Relaxed surfaces of TeSe (P1)

Miller indices refer to the conventional cell with roughly a = 4.3 Å, b = 4.4 Å, c = 11.0 Å, alpha = 89.0°, beta = 89.5°, gamma = 61.1°. A slab's termination, or an adsorbate's site, needn't be the most stable one. Unless it was free, the lattice is the bulk crystal's, which may come from another functional.

A (010) slab (12 Se and 12 Te atoms), relaxed in r2SCAN+rVV10 with the first 12 atoms held:
24
Lattice="4.3138 0 0 -0.1033 10.987 0 0 0 27.6496" pbc="T T F"
Te 2.422 7.207 10.948
Se 2.568 1.714 11.137
Te 4.165 5.227 11.977
Te 4.109 10.884 12.006
Se 2.525 3.384 12.884
Se 2.459 9.043 12.857
Te 0.215 7.156 14.766
Se 0.361 1.662 14.955
Te 1.958 5.176 15.794
Te 1.902 10.833 15.824
Se 0.317 3.333 16.702
Se 0.252 8.992 16.675
Te 0.268 7.32 7.192
Se 0.422 1.824 7.303
Te 1.972 5.304 8.128
Te 1.908 10.972 8.132
Se 0.334 3.467 9.058
Se 0.273 9.133 9.063
Te 2.407 7.096 18.627
Se 2.536 1.591 18.774
Te 4.152 5.12 19.628
Te 4.068 10.748 19.654
Se 2.549 3.247 20.493
Se 2.498 8.89 20.517

A (100) slab (12 Se and 12 Te atoms), relaxed in r2SCAN+rVV10 with the first 12 atoms held:
24
Lattice="4.3608 0 0 0.1789 10.9861 0 0 0 27.4809" pbc="T T F"
Se 4.137 1.84 10.909
Se 4.258 7.498 10.907
Te 2.469 3.703 11.784
Se 2.77 9.193 11.775
Te 4.167 0.014 12.78
Te 4.235 5.671 12.797
Se 1.86 1.847 14.686
Se 1.982 7.505 14.684
Te 0.192 3.71 15.561
Se 0.493 9.2 15.553
Te 1.89 0.02 16.557
Te 1.958 5.677 16.574
Se 1.813 1.816 7.129
Se 1.885 7.472 7.1
Te 0.198 3.692 7.983
Se 0.495 9.191 7.981
Te 1.907 0.014 8.947
Te 1.963 5.668 8.95
Se 4.108 1.894 18.446
Se 4.219 7.543 18.482
Te 2.446 3.737 19.408
Se 2.751 9.249 19.441
Te 4.093 0.104 20.323
Te 4.164 5.739 20.313

A (110) slab (12 Se and 12 Te atoms), relaxed in r2SCAN+rVV10 with the first 12 atoms held:
24
Lattice="4.4102 0 0 0.0759 10.9873 0 0 0 27.4828" pbc="T T F"
Te 2.315 3.828 10.864
Se 2.469 9.322 11.041
Se 3.927 1.982 11.867
Se 3.984 7.641 11.891
Te 2.344 0.167 12.884
Te 2.356 5.824 12.872
Te 0.156 3.884 14.599
Se 0.31 9.377 14.775
Se 1.769 2.037 15.601
Se 1.825 7.696 15.625
Te 0.185 0.222 16.619
Te 0.197 5.88 16.606
Te 0.28 3.794 7.147
Se 0.408 9.303 7.298
Se 1.791 1.932 8.114
Se 1.84 7.595 8.109
Te 0.195 0.115 9.118
Te 0.214 5.771 9.09
Te 2.36 3.922 18.351
Se 2.492 9.406 18.523
Se 3.968 2.084 19.415
Se 3.998 7.71 19.448
Te 2.441 0.236 20.321
Te 2.473 5.864 20.338

A (011) slab (24 Se and 24 Te atoms), relaxed in r2SCAN+rVV10 with the first 18 atoms held:
48
Lattice="8.6277 0 0 2.0034 11.5831 0 0 0 28.7455" pbc="T T F"
Se 4.631 7.211 12.216
Se 8.945 7.211 12.216
Te 2.005 3.629 12.536
Te 6.319 3.629 12.536
Te 2.322 11.392 12.749
Te 6.635 11.392 12.749
Se 4.669 2.171 13.946
Se 8.983 2.171 13.946
Te 4.065 9.862 14.373
Te 8.378 9.862 14.373
Se 2.468 6.268 14.738
Se 6.782 6.268 14.738
Se 2.424 8.421 15.837
Se 6.738 8.421 15.837
Te 4.112 4.839 16.157
Te 8.426 4.839 16.157
Te 2.425 1.019 16.37
Te 6.739 1.019 16.37
Te 4.789 6.834 7.241
Se 7.052 3.824 7.336
Se 2.576 3.749 7.452
Se 2.749 5.9 8.445
Se 6.815 5.974 8.458
Te 4.209 2.301 8.823
Te 8.497 2.394 8.86
Te 4.591 10.158 9.133
Te 8.891 10.192 9.146
Se 2.563 0.908 10.299
Se 6.834 0.932 10.3
Te 1.979 8.637 10.738
Te 6.31 8.62 10.754
Se 9.004 5.081 11.097
Se 4.644 5.048 11.163
Se 6.728 3.389 17.529
Se 2.421 3.372 17.554
Te 6.212 11.081 17.987
Te 10.519 11.077 17.987
Se 4.662 7.499 18.353
Se 8.912 7.51 18.354
Se 4.597 9.626 19.438
Se 8.906 9.639 19.462
Te 1.942 6.069 19.779
Te 6.296 6.106 19.8
Te 4.711 2.358 20.046
Te 0.458 2.241 20.137
Se 4.63 4.682 21.167
Se 9.12 4.608 21.288
Te 6.861 1.337 21.415
